Relaxed structures: I41md TaP(101) on P63/mmc Mg(10-10)

6 cells of TaP(101) on 7 of Mg(10-10), with [11-1] along [1-21-3]; the film is strained by −0.4% and −1.7% in the plane and +1.0% along its normal. The learned potential PET-MAD placed the film on the substrate, for up to three pairs of terminations. DFT then relaxed up to 6 Å on each side of the interface, with the rest of the substrate held and the rest of the film rigid, and the same atoms of each slab alone.

The interface (70 Mg, 48 P and 48 Ta atoms), relaxed in r2SCAN+rVV10:
166
Lattice="3.1418 5.2365 0 -15.7088 10.473 0 0 0 38.4" pbc="T T F"
Mg -3.146 3.925 6.622
Mg -0.004 3.925 6.622
Mg -12.571 9.161 6.622
Mg -9.429 9.161 6.622
Mg -6.287 9.161 6.622
Mg -3.146 9.161 6.622
Mg -12.571 14.398 6.622
Mg -1.575 1.307 7.386
Mg -7.858 6.543 7.386
Mg -4.717 6.543 7.386
Mg -1.575 6.543 7.386
Mg -14.142 11.78 7.386
Mg -11 11.78 7.386
Mg -7.858 11.78 7.386
Mg -4.716 3.926 9.313
Mg -1.574 3.926 9.313
Mg 1.568 3.926 9.313
Mg -10.999 9.163 9.313
Mg -7.857 9.163 9.313
Mg -4.716 9.163 9.313
Mg -10.999 14.399 9.313
Mg -0.002 1.31 10.165
Mg -9.427 6.546 10.165
Mg -6.285 6.546 10.165
Mg -3.144 6.546 10.165
Mg -0.002 6.546 10.165
Mg -12.569 11.783 10.165
Mg -9.427 11.783 10.165
Mg -3.142 3.927 12.019
Mg 0 3.927 12.019
Mg -12.567 9.164 12.019
Mg -9.425 9.164 12.019
Mg -6.284 9.164 12.019
Mg -3.142 9.164 12.019
Mg -12.567 14.4 12.019
Mg -1.571 1.309 12.926
Mg -7.854 6.546 12.926
Mg -4.713 6.546 12.926
Mg -1.571 6.546 12.926
Mg -14.138 11.782 12.926
Mg -10.996 11.782 12.926
Mg -7.854 11.782 12.926
Mg -10.912 9.148 14.73
Mg -7.803 9.132 14.705
Mg -4.721 9.133 14.75
Mg -4.767 3.919 14.774
Mg -1.59 3.992 14.872
Mg -10.892 14.446 14.86
Mg 1.684 4.08 15.006
Mg -3.275 6.508 15.546
Mg -0.094 6.576 15.456
Mg 0.067 1.572 15.57
Mg -9.409 6.497 15.642
Mg -6.354 6.506 15.649
Mg -9.374 11.76 15.644
Mg -12.507 11.878 15.658
Mg -3.223 3.493 17.503
Mg -3.131 8.825 17.529
Mg -6.144 9.042 17.518
Mg -8.996 9.205 17.455
Mg -11.767 9.6 17.586
Mg -14.533 10.329 17.723
Mg 1.428 5.869 17.79
Mg -1.85 6.159 18.034
Mg -0.403 3.699 18.159
Mg -13.352 13.43 18.24
Mg -4.881 6.159 18.273
Mg -7.624 12.007 18.326
Mg -10.534 12.653 18.285
Mg -7.829 6.331 18.369
P -4.515 3.05 19.663
P -4.57 9.137 19.675
P -7.737 9.847 19.703
P -1.393 2.083 19.808
P -10.886 10.674 19.794
P -14.004 11.601 19.84
Ta 2.764 5.088 20.43
Ta -9.732 8.543 20.42
Ta -12.938 9.408 20.416
Ta -0.32 6.048 20.462
Ta -3.39 7.03 20.514
Ta -6.521 7.783 20.473
Ta 0.542 2.928 21.142
Ta -2.592 3.88 21.08
Ta -5.753 4.764 21.084
Ta -5.799 10.815 21.114
Ta -8.938 11.616 21.116
Ta -12.053 12.483 21.139
P 1.106 5.113 22.22
P -2.003 6.009 22.23
P -5.128 6.874 22.236
P -8.279 7.721 22.208
P -11.454 8.565 22.191
P -11.473 14.687 22.204
P -4.296 3.841 22.95
P -1.172 2.951 22.975
P -4.307 9.942 22.962
P -7.469 10.787 22.986
P -10.606 11.642 22.999
P -13.739 12.522 23.005
Ta -0.093 0.747 23.56
Ta -0.08 6.881 23.566
Ta -3.209 7.763 23.569
Ta -6.362 8.614 23.564
Ta -9.517 9.458 23.552
Ta -12.662 10.324 23.552
Ta 0.764 3.816 24.343
Ta -2.374 4.697 24.339
Ta -5.516 5.566 24.336
Ta -8.663 6.434 24.336
Ta -8.665 12.537 24.341
Ta -11.803 13.409 24.344
P 1.37 6.005 25.433
P -1.772 6.877 25.433
P -4.914 7.75 25.433
P -8.056 8.623 25.433
P -11.197 9.496 25.433
P -14.339 10.368 25.433
P -0.924 3.829 26.226
P -4.066 4.702 26.226
P -7.208 5.574 26.226
P -7.208 11.683 26.226
P -10.35 12.556 26.226
P -13.491 13.429 26.226
Ta 0.163 1.648 26.758
Ta -2.978 2.521 26.758
Ta -2.978 8.63 26.758
Ta -6.12 9.503 26.758
Ta -9.262 10.376 26.758
Ta -12.403 11.248 26.758
Ta 1.01 4.699 27.568
Ta -2.131 5.572 27.568
Ta -5.273 6.445 27.568
Ta -8.415 7.318 27.568
Ta -11.557 8.19 27.568
Ta -11.557 14.3 27.568
P -1.521 1.678 28.592
P -1.521 7.787 28.592
P -4.662 8.66 28.592
P -7.804 9.533 28.592
P -10.946 10.405 28.592
P -14.088 11.278 28.592
P -0.673 4.731 29.499
P -3.815 5.604 29.499
P -6.957 6.477 29.499
P -10.099 7.349 29.499
P -10.099 13.459 29.499
P -13.24 14.332 29.499
Ta 0.401 2.504 29.999
Ta -2.741 3.377 29.999
Ta -5.883 4.25 29.999
Ta -5.883 10.359 29.999
Ta -9.024 11.232 29.999
Ta -12.166 12.105 29.999
Ta 1.295 5.723 30.639
Ta -1.847 6.596 30.639
Ta -4.988 7.468 30.639
Ta -8.13 8.341 30.639
Ta -11.272 9.214 30.639
Ta -14.414 10.087 30.639
P -1.315 2.462 31.878
P -4.457 3.335 31.878
P -4.457 9.444 31.878
P -7.598 10.317 31.878
P -10.74 11.19 31.878
P -13.882 12.062 31.878

The strained slab of I41md TaP(101) alone (48 P and 48 Ta atoms), relaxed in r2SCAN+rVV10:
96
Lattice="3.1418 5.2365 0 -15.7088 10.473 0 0 0 25.6" pbc="T T F"
P -1.414 2.055 6.8
P -1.413 8.165 6.8
P -4.555 9.038 6.8
P -7.697 9.91 6.8
P -10.839 10.783 6.8
P -13.981 11.656 6.8
Ta 2.83 5.165 7.411
Ta -0.312 6.038 7.412
Ta -3.454 6.911 7.411
Ta -6.596 7.783 7.411
Ta -9.737 8.656 7.411
Ta -12.879 9.529 7.411
Ta 0.53 2.959 8.083
Ta -2.612 3.832 8.083
Ta -5.753 4.704 8.083
Ta -5.753 10.813 8.083
Ta -8.895 11.686 8.083
Ta -12.037 12.559 8.083
P 1.129 5.13 9.182
P -2.013 6.003 9.182
P -5.155 6.876 9.182
P -8.296 7.749 9.182
P -11.438 8.621 9.182
P -11.438 14.731 9.182
P -1.158 2.977 9.961
P -4.3 3.849 9.961
P -4.3 9.959 9.961
P -7.441 10.832 9.961
P -10.583 11.704 9.961
P -13.725 12.577 9.961
Ta -0.075 0.782 10.514
Ta -0.075 6.891 10.514
Ta -3.216 7.764 10.514
Ta -6.358 8.637 10.514
Ta -9.5 9.51 10.514
Ta -12.642 10.382 10.514
Ta 0.777 3.852 11.31
Ta -2.365 4.725 11.31
Ta -5.507 5.598 11.31
Ta -8.649 6.47 11.31
Ta -8.649 12.579 11.31
Ta -11.79 13.452 11.31
P 1.382 6.042 12.401
P -1.76 6.915 12.401
P -4.902 7.788 12.401
P -8.043 8.66 12.401
P -11.185 9.533 12.401
P -14.327 10.406 12.401
P -0.912 3.866 13.194
P -4.054 4.739 13.194
P -7.196 5.612 13.194
P -7.196 11.721 13.194
P -10.337 12.594 13.194
P -13.479 13.466 13.194
Ta 0.176 1.685 13.726
Ta -2.966 2.558 13.726
Ta -2.966 8.668 13.726
Ta -6.108 9.54 13.726
Ta -9.249 10.413 13.726
Ta -12.391 11.286 13.726
Ta 1.023 4.737 14.536
Ta -2.119 5.61 14.536
Ta -5.261 6.482 14.536
Ta -8.402 7.355 14.536
Ta -11.544 8.228 14.536
Ta -11.544 14.337 14.536
P -1.508 1.715 15.56
P -1.508 7.824 15.56
P -4.65 8.697 15.56
P -7.792 9.57 15.56
P -10.934 10.443 15.56
P -14.075 11.316 15.56
P -0.661 4.769 16.467
P -3.803 5.641 16.467
P -6.944 6.514 16.467
P -10.086 7.387 16.467
P -10.086 13.496 16.467
P -13.228 14.369 16.467
Ta 0.413 2.542 16.967
Ta -2.728 3.415 16.967
Ta -5.87 4.287 16.967
Ta -5.87 10.397 16.967
Ta -9.012 11.269 16.967
Ta -12.154 12.142 16.967
Ta 1.308 5.76 17.607
Ta -1.834 6.633 17.607
Ta -4.976 7.506 17.607
Ta -8.118 8.379 17.607
Ta -11.259 9.251 17.607
Ta -14.401 10.124 17.607
P -1.302 2.499 18.846
P -4.444 3.372 18.846
P -4.444 9.482 18.846
P -7.586 10.354 18.846
P -10.728 11.227 18.846
P -13.87 12.1 18.846

The interface (70 Mg, 48 P and 48 Ta atoms), relaxed in r2SCAN+rVV10:
166
Lattice="3.1418 5.2365 0 -15.7088 10.473 0 0 0 38.4" pbc="T T F"
Mg -3.146 3.925 6.958
Mg -0.004 3.925 6.958
Mg -12.571 9.161 6.958
Mg -9.429 9.161 6.958
Mg -6.287 9.161 6.958
Mg -3.146 9.161 6.958
Mg -12.571 14.398 6.958
Mg -1.575 1.307 7.721
Mg -7.858 6.543 7.721
Mg -4.717 6.543 7.721
Mg -1.575 6.543 7.721
Mg -14.142 11.78 7.721
Mg -11 11.78 7.721
Mg -7.858 11.78 7.721
Mg -4.716 3.926 9.648
Mg -1.574 3.926 9.648
Mg 1.568 3.926 9.648
Mg -10.999 9.163 9.648
Mg -7.857 9.163 9.648
Mg -4.716 9.163 9.648
Mg -10.999 14.399 9.648
Mg -0.002 1.31 10.5
Mg -9.427 6.546 10.5
Mg -6.285 6.546 10.5
Mg -3.144 6.546 10.5
Mg -0.002 6.546 10.5
Mg -12.569 11.783 10.5
Mg -9.427 11.783 10.5
Mg -3.142 3.927 12.354
Mg 0 3.927 12.354
Mg -12.567 9.164 12.354
Mg -9.425 9.164 12.354
Mg -6.284 9.164 12.354
Mg -3.142 9.164 12.354
Mg -12.567 14.4 12.354
Mg -1.571 1.309 13.261
Mg -7.854 6.546 13.261
Mg -4.713 6.546 13.261
Mg -1.571 6.546 13.261
Mg -14.138 11.782 13.261
Mg -10.996 11.782 13.261
Mg -7.854 11.782 13.261
Mg -4.784 3.919 15.041
Mg -1.618 3.925 15.146
Mg -4.708 9.149 15.078
Mg -7.787 9.185 15.122
Mg -10.947 9.18 15.162
Mg -10.982 14.387 15.313
Mg 1.559 3.943 15.401
Mg -0.026 1.329 15.828
Mg -0.104 6.531 15.818
Mg -12.528 11.744 15.879
Mg -9.335 11.822 15.871
Mg -3.221 6.478 15.998
Mg -9.352 6.619 15.959
Mg -6.304 6.547 16.062
Mg -3.421 3.556 17.717
Mg -3.085 8.987 17.801
Mg -6.028 9.411 17.845
Mg -9.291 9.559 17.844
Mg -0.661 3.188 18.068
Mg -12.268 9.681 18.123
Mg -15.081 10.181 18.19
Mg 0.992 5.501 18.289
Mg -13.596 13.057 18.311
Mg -10.724 12.436 18.4
Mg -7.747 12.059 18.497
Mg -1.896 5.892 18.689
Mg -7.943 7.062 18.72
Mg -4.916 6.477 18.767
P -1.196 7.935 19.909
P -4.385 8.746 19.921
P -7.547 9.569 19.89
P -1.162 1.706 19.996
P -10.635 10.381 19.966
P -13.73 11.237 19.998
P -0.339 4.761 20.609
P -9.781 13.485 20.637
P -12.911 14.364 20.614
P -3.513 5.624 20.729
P -9.811 7.37 20.732
P -6.66 6.479 20.774
Ta 0.75 2.58 21.29
Ta -2.402 3.458 21.29
Ta -5.575 4.324 21.32
Ta -5.596 10.419 21.309
Ta -8.719 11.292 21.315
Ta -11.83 12.177 21.305
Ta 1.577 5.626 22.04
Ta -1.555 6.526 22.008
Ta -4.712 7.4 22.053
Ta -7.864 8.263 22.058
Ta -11.013 9.12 22.073
Ta -14.141 9.975 22.068
P -0.967 2.558 23.148
P -4.107 3.433 23.154
P -4.126 9.549 23.166
P -7.269 10.416 23.168
P -10.407 11.287 23.168
P -13.542 12.155 23.158
P -0.128 5.632 23.913
P -3.259 6.505 23.916
P -6.409 7.376 23.932
P -9.552 8.245 23.937
P -12.698 9.114 23.944
P -12.698 15.226 23.932
Ta 0.959 3.444 24.483
Ta -2.176 4.317 24.48
Ta -5.319 5.189 24.483
Ta -8.467 6.062 24.488
Ta -8.468 12.17 24.491
Ta -11.611 13.042 24.488
Ta -1.334 1.27 25.283
Ta -1.334 7.379 25.283
Ta -4.475 8.252 25.283
Ta -7.617 9.124 25.283
Ta -10.759 9.997 25.283
Ta -13.901 10.87 25.283
P -0.727 3.456 26.363
P -3.868 4.328 26.363
P -7.01 5.201 26.363
P -7.01 11.31 26.363
P -10.152 12.183 26.363
P -13.294 13.056 26.363
P 0.138 0.473 27.165
P 0.138 6.583 27.165
P -3.003 7.455 27.165
P -6.145 8.328 27.165
P -9.287 9.201 27.165
P -12.429 10.074 27.165
Ta 1.22 4.376 27.639
Ta -1.922 5.248 27.639
Ta -5.064 6.121 27.639
Ta -8.206 6.994 27.639
Ta -11.348 7.867 27.639
Ta -11.347 13.976 27.639
Ta -1.077 2.186 28.543
Ta -4.218 3.059 28.543
Ta -4.218 9.168 28.543
Ta -7.36 10.041 28.543
Ta -10.502 10.914 28.543
Ta -13.643 11.787 28.543
P -0.457 4.432 29.446
P -3.599 5.305 29.446
P -6.741 6.178 29.446
P -9.883 7.051 29.446
P -9.883 13.16 29.446
P -13.024 14.033 29.446
P 0.381 1.348 30.541
P -2.761 2.22 30.541
P -2.761 8.33 30.541
P -5.903 9.202 30.541
P -9.044 10.075 30.541
P -12.186 10.948 30.541
Ta 1.438 5.164 30.855
Ta -1.704 6.037 30.855
Ta -4.846 6.909 30.855
Ta -7.988 7.782 30.855
Ta -11.129 8.655 30.855
Ta -14.271 9.528 30.855
Ta -0.753 3.375 31.524
Ta -3.895 4.248 31.524
Ta -7.037 5.12 31.524
Ta -7.037 11.23 31.524
Ta -10.179 12.102 31.524
Ta -13.32 12.975 31.524

The strained slab of I41md TaP(101) alone (48 P and 48 Ta atoms), relaxed in r2SCAN+rVV10:
96
Lattice="3.1418 5.2365 0 -15.7088 10.473 0 0 0 25.6" pbc="T T F"
P -1.251 1.599 7.025
P -1.251 7.709 7.025
P -4.393 8.582 7.025
P -7.535 9.454 7.025
P -10.677 10.327 7.025
P -13.818 11.2 7.025
P -0.38 4.745 7.743
P -3.521 5.618 7.743
P -6.663 6.49 7.743
P -9.805 7.363 7.743
P -9.805 13.472 7.743
P -12.947 14.345 7.743
Ta 0.703 2.543 8.306
Ta -2.439 3.415 8.306
Ta -5.581 4.288 8.306
Ta -5.581 10.397 8.306
Ta -8.722 11.27 8.306
Ta -11.864 12.143 8.306
Ta 1.551 5.605 9.073
Ta -1.591 6.478 9.073
Ta -4.732 7.351 9.073
Ta -7.874 8.223 9.073
Ta -11.016 9.096 9.073
Ta -14.157 9.969 9.073
P -0.985 2.558 10.193
P -4.126 3.431 10.193
P -4.126 9.54 10.193
P -7.268 10.413 10.193
P -10.41 11.286 10.193
P -13.552 12.159 10.193
P -0.133 5.634 11.001
P -3.275 6.507 11.001
P -6.416 7.38 11.001
P -9.558 8.252 11.001
P -12.7 9.125 11.001
P -12.7 15.234 11.001
Ta 0.952 3.445 11.548
Ta -2.189 4.318 11.548
Ta -5.331 5.191 11.548
Ta -8.473 6.063 11.548
Ta -8.473 12.172 11.548
Ta -11.614 13.045 11.548
Ta -1.34 1.276 12.346
Ta -1.34 7.385 12.346
Ta -4.482 8.258 12.346
Ta -7.623 9.131 12.346
Ta -10.765 10.004 12.346
Ta -13.907 10.876 12.346
P -0.733 3.462 13.426
P -3.875 4.335 13.426
P -7.016 5.207 13.426
P -7.016 11.317 13.426
P -10.158 12.19 13.426
P -13.3 13.062 13.426
P 0.132 0.48 14.228
P 0.132 6.589 14.228
P -3.01 7.462 14.228
P -6.151 8.335 14.228
P -9.293 9.207 14.228
P -12.435 10.08 14.228
Ta 1.213 4.382 14.703
Ta -1.928 5.255 14.703
Ta -5.07 6.128 14.703
Ta -8.212 7 14.703
Ta -11.354 7.873 14.703
Ta -11.354 13.982 14.703
Ta -1.083 2.193 15.606
Ta -4.224 3.066 15.606
Ta -4.224 9.175 15.606
Ta -7.366 10.047 15.606
Ta -10.508 10.92 15.606
Ta -13.65 11.793 15.606
P -0.464 4.439 16.509
P -3.605 5.311 16.509
P -6.747 6.184 16.509
P -9.889 7.057 16.509
P -9.889 13.166 16.509
P -13.031 14.039 16.509
P 0.375 1.354 17.605
P -2.767 2.227 17.605
P -2.767 8.336 17.605
P -5.909 9.209 17.605
P -9.05 10.082 17.605
P -12.192 10.954 17.605
Ta 1.431 5.17 17.918
Ta -1.71 6.043 17.918
Ta -4.852 6.916 17.918
Ta -7.994 7.788 17.918
Ta -11.136 8.661 17.918
Ta -14.277 9.534 17.918
Ta -0.76 3.381 18.587
Ta -3.901 4.254 18.587
Ta -7.043 5.127 18.587
Ta -7.043 11.236 18.587
Ta -10.185 12.109 18.587
Ta -13.327 12.982 18.587
